Relaxed structures: Fd-3m YPt2(110) on Im-3m W(110)

1 cell of YPt2(110) on 6 of W(110), with [1-10] along [1-1-1]; the film is strained by +1.4% and +1.4% in the plane and −0.7% along its normal. The learned potential PET-MAD placed the film on the substrate, for up to three pairs of terminations. DFT then relaxed up to 6 Å on each side of the interface, with the rest of the substrate held and the rest of the film rigid, and the same atoms of each slab alone.

The interface (20 Pt, 36 W and 10 Y atoms), relaxed in r2SCAN+rVV10:
66
Lattice="-5.4713 0 0 0 -7.7376 0 0 0 38.4" pbc="T T F"
W -4.559 -6.445 6.9
W -1.823 -6.445 6.9
W -5.47 -3.866 6.9
W -2.735 -3.866 6.9
W -3.647 -1.287 6.9
W -0.911 -1.287 6.9
W -5.47 -7.736 9.051
W -2.734 -7.736 9.051
W -3.646 -5.157 9.051
W -0.911 -5.157 9.051
W -4.558 -2.578 9.051
W -1.823 -2.578 9.051
W -4.559 -6.448 11.279
W -1.824 -6.448 11.279
W -2.736 -3.869 11.279
W 0 -3.869 11.279
W -3.647 -1.29 11.279
W -0.912 -1.29 11.279
W -3.644 -5.155 13.509
W -0.909 -5.157 13.507
W -4.559 -2.58 13.516
W -1.823 -2.58 13.514
W -2.738 -0.003 13.507
W -0.003 -0.005 13.509
W -4.559 -6.449 15.711
W -2.731 -3.867 15.741
W -0.914 -1.294 15.741
W -1.823 -6.449 15.762
W -0.01 -3.862 15.767
W -3.635 -1.3 15.768
W -5.419 -7.696 17.87
W -3.699 -5.202 17.872
W -2.709 -7.712 18.002
W -0.937 -5.189 18.002
W -4.557 -2.582 17.989
W -1.823 -2.581 18.006
Pt -0.708 -1.083 19.948
Pt -2.921 -4.089 19.952
Pt -4.546 -6.454 20.185
Pt -1.81 -6.453 20.87
Y -0.291 -3.754 20.892
Y -3.336 -1.415 20.89
Pt -3.269 -4.71 22.43
Pt -0.376 -0.488 22.431
Pt -1.807 -2.61 23.636
Y -3.157 -7.418 23.674
Y -0.474 -5.514 23.661
Pt -4.542 -2.59 23.651
Pt -3.186 -4.535 25.029
Pt -0.454 -0.666 25.029
Pt -4.554 -6.47 26.365
Pt -1.819 -6.468 26.372
Y -0.452 -3.553 26.369
Y -3.187 -1.647 26.369
Pt -3.193 -4.546 27.729
Pt -0.45 -0.654 27.729
Y -3.175 -7.401 28.871
Y -0.44 -5.538 28.87
Pt -4.546 -2.59 28.98
Pt -1.811 -2.61 28.974
Pt -3.194 -4.262 30.645
Pt -0.459 -0.934 30.642
Pt -4.546 -6.48 31.221
Pt -1.813 -6.458 31.222
Y -0.452 -3.695 31.534
Y -3.185 -1.502 31.535

The strained slab of Fd-3m YPt2(110) alone (20 Pt and 10 Y atoms), relaxed in r2SCAN+rVV10:
30
Lattice="-5.4713 0 0 0 -7.7376 0 0 0 25.6" pbc="T T F"
Pt -3.179 -4.149 6.958
Pt -0.444 -1.07 6.955
Y -0.45 -3.686 7.983
Y -3.186 -1.532 7.976
Pt -4.562 -6.482 8.253
Pt -1.826 -6.48 8.254
Pt -3.199 -4.559 9.501
Pt -0.462 -0.667 9.5
Y -3.177 -7.45 10.806
Y -0.442 -5.514 10.806
Pt -1.769 -2.654 10.803
Pt -4.505 -2.572 10.806
Pt -3.19 -4.547 12.127
Pt -0.458 -0.679 12.127
Pt -4.559 -6.483 13.463
Pt -1.823 -6.481 13.47
Y -0.456 -3.566 13.466
Y -3.191 -1.659 13.466
Pt -3.197 -4.559 14.827
Pt -0.455 -0.667 14.827
Y -3.179 -7.414 15.969
Y -0.445 -5.551 15.968
Pt -4.551 -2.602 16.078
Pt -1.816 -2.623 16.072
Pt -3.199 -4.275 17.743
Pt -0.464 -0.947 17.74
Pt -4.551 -6.492 18.319
Pt -1.817 -6.47 18.32
Y -0.456 -3.708 18.631
Y -3.189 -1.515 18.632

The interface (20 Pt, 36 W and 10 Y atoms), relaxed in r2SCAN+rVV10:
66
Lattice="-5.4713 0 0 0 -7.7376 0 0 0 40.32" pbc="T T F"
W -4.559 -6.445 7.389
W -1.823 -6.445 7.389
W -5.47 -3.866 7.389
W -2.735 -3.866 7.389
W -3.647 -1.287 7.389
W -0.911 -1.287 7.389
W -5.47 -7.736 9.54
W -2.734 -7.736 9.54
W -3.646 -5.157 9.54
W -0.911 -5.157 9.54
W -4.558 -2.578 9.54
W -1.823 -2.578 9.54
W -4.559 -6.448 11.768
W -1.824 -6.448 11.768
W -2.736 -3.869 11.768
W 0 -3.869 11.768
W -3.647 -1.29 11.768
W -0.912 -1.29 11.768
W -3.652 -5.159 13.993
W -0.914 -5.163 14.006
W -4.551 -2.586 14.004
W -1.819 -2.582 13.999
W -5.465 -0.005 14
W -2.734 -0.001 14.003
W -1.815 -6.44 16.218
W -0.016 -3.895 16.238
W -3.629 -1.294 16.221
W -0.9 -1.292 16.231
W -4.565 -6.446 16.254
W -2.725 -3.882 16.276
W -5.462 -7.714 18.425
W -2.662 -7.698 18.396
W -3.656 -5.158 18.439
W -4.618 -2.628 18.361
W -1.814 -2.61 18.475
W -0.956 -5.21 18.644
Pt -3.72 -1.345 20.332
Pt -5.262 -3.811 20.709
Pt -2.504 -3.871 20.81
Y -3.903 -6.408 21.181
Y -1.033 -0.964 21.207
Pt -1.154 -5.712 22.378
Pt -3.953 -2.307 22.692
Pt -2.48 -0.09 23.722
Pt -5.196 -0.006 23.746
Y -1.178 -3.016 23.756
Y -3.898 -4.88 23.971
Pt -1.163 -5.901 25.14
Pt -3.882 -1.882 25.227
Y -3.887 -6.851 26.495
Pt -5.254 -3.937 26.492
Pt -2.518 -3.935 26.498
Y -1.151 -1.02 26.495
Pt -3.891 -1.983 27.778
Pt -1.149 -5.809 27.904
Y -3.883 -4.898 29.074
Y -1.148 -2.977 29.066
Pt -5.255 -0.054 29.097
Pt -2.515 -0.06 29.092
Pt -3.889 -1.977 30.406
Pt -1.153 -6.192 30.808
Pt -5.267 -3.997 31.466
Pt -2.503 -3.99 31.465
Y -3.885 -6.738 31.839
Y -1.148 -1.211 31.911
Pt -3.887 -1.497 32.943

The strained slab of Fd-3m YPt2(110) alone (20 Pt and 10 Y atoms), relaxed in r2SCAN+rVV10:
30
Lattice="-5.4713 0 0 0 -7.7376 0 0 0 26.88" pbc="T T F"
Pt -3.855 -1.498 6.978
Y -1.123 -1.217 8.098
Y -3.856 -6.783 8.169
Pt -5.244 -4.038 8.497
Pt -2.476 -4.018 8.501
Pt -1.131 -6.214 9.175
Pt -3.883 -1.991 9.514
Y -3.847 -4.913 10.899
Y -1.112 -2.998 10.886
Pt -2.408 -0.157 10.857
Pt -5.153 -0.022 10.866
Pt -1.142 -5.853 12.094
Pt -3.869 -2.036 12.133
Y -3.861 -6.872 13.476
Pt -5.228 -3.958 13.473
Pt -2.493 -3.956 13.479
Y -1.126 -1.041 13.476
Pt -3.866 -2.005 14.759
Pt -1.124 -5.83 14.886
Y -1.123 -2.998 16.047
Y -3.858 -4.919 16.055
Pt -5.23 -0.075 16.078
Pt -2.489 -0.081 16.074
Pt -3.864 -1.998 17.387
Pt -1.128 -6.213 17.789
Pt -5.242 -4.018 18.447
Pt -2.478 -4.011 18.446
Y -3.86 -6.759 18.82
Y -1.123 -1.232 18.892
Pt -3.861 -1.518 19.924

The interface (20 Pt, 36 W and 10 Y atoms), relaxed in r2SCAN+rVV10:
66
Lattice="-5.4713 0 0 0 -7.7376 0 0 0 38.4" pbc="T T F"
W -4.559 -6.445 6.635
W -1.823 -6.445 6.635
W -5.47 -3.866 6.635
W -2.735 -3.866 6.635
W -3.647 -1.287 6.635
W -0.911 -1.287 6.635
W -5.47 -7.736 8.787
W -2.734 -7.736 8.787
W -3.646 -5.157 8.787
W -0.911 -5.157 8.787
W -4.558 -2.578 8.787
W -1.823 -2.578 8.787
W -4.559 -6.448 11.014
W -1.824 -6.448 11.014
W -2.736 -3.869 11.014
W 0 -3.869 11.014
W -3.647 -1.29 11.014
W -0.912 -1.29 11.014
W -0.006 -7.735 13.242
W -3.641 -5.162 13.242
W -4.559 -2.579 13.25
W -1.824 -2.58 13.242
W -2.742 -7.733 13.257
W -0.906 -5.164 13.257
W -4.559 -6.448 15.532
W -1.823 -6.448 15.523
W -5.461 -3.876 15.46
W -2.712 -3.882 15.473
W -3.658 -1.283 15.46
W -0.936 -1.277 15.473
W -4.559 -2.58 17.584
W -1.824 -2.58 17.63
W -0.046 -7.73 17.67
W -3.602 -5.167 17.669
W -0.835 -5.079 17.812
W -2.811 -0.081 17.811
Pt -1.821 -6.453 19.88
Pt -4.557 -6.449 19.851
Y -3.148 -3.635 20.222
Y -0.499 -1.529 20.222
Pt -0.435 -4.517 21.225
Pt -3.214 -0.646 21.226
Y -0.446 -7.334 22.672
Y -3.187 -5.566 22.673
Pt -4.559 -2.583 22.681
Pt -1.823 -2.581 22.665
Pt -0.453 -4.517 23.932
Pt -3.194 -0.647 23.933
Pt -1.822 -6.452 25.256
Pt -4.558 -6.45 25.262
Y -3.191 -3.535 25.259
Y -0.455 -1.628 25.259
Pt -0.458 -4.516 26.598
Pt -3.189 -0.647 26.598
Y -0.454 -7.427 27.927
Y -3.191 -5.474 27.926
Pt -4.555 -2.584 27.903
Pt -1.82 -2.579 27.907
Pt -0.454 -4.512 29.21
Pt -3.19 -0.653 29.213
Pt -4.563 -6.451 30.455
Pt -1.826 -6.446 30.454
Y -3.194 -3.673 30.847
Y -0.46 -1.475 30.856
Pt -0.464 -4.122 31.759
Pt -3.199 -1.021 31.765

The strained slab of Fd-3m YPt2(110) alone (20 Pt and 10 Y atoms), relaxed in r2SCAN+rVV10:
30
Lattice="-5.4713 0 0 0 -7.7376 0 0 0 25.6" pbc="T T F"
Y -3.175 -3.689 7.008
Y -0.439 -1.48 7.008
Pt -1.816 -6.465 7.224
Pt -4.552 -6.441 7.224
Pt -0.466 -4.277 7.916
Pt -3.201 -0.891 7.917
Pt -4.419 -2.699 9.53
Pt -1.683 -2.47 9.532
Y -0.432 -7.364 9.618
Y -3.168 -5.543 9.618
Pt -0.469 -4.539 10.759
Pt -3.209 -0.631 10.759
Pt -4.559 -6.453 12.139
Pt -1.823 -6.455 12.133
Y -3.192 -3.538 12.136
Y -0.456 -1.631 12.136
Pt -0.458 -4.519 13.475
Pt -3.19 -0.651 13.475
Y -0.455 -7.43 14.804
Y -3.192 -5.477 14.803
Pt -4.555 -2.587 14.78
Pt -1.821 -2.583 14.784
Pt -0.455 -4.515 16.087
Pt -3.191 -0.656 16.09
Pt -4.563 -6.455 17.332
Pt -1.827 -6.449 17.331
Y -3.195 -3.676 17.724
Y -0.461 -1.478 17.733
Pt -0.464 -4.125 18.636
Pt -3.2 -1.024 18.642
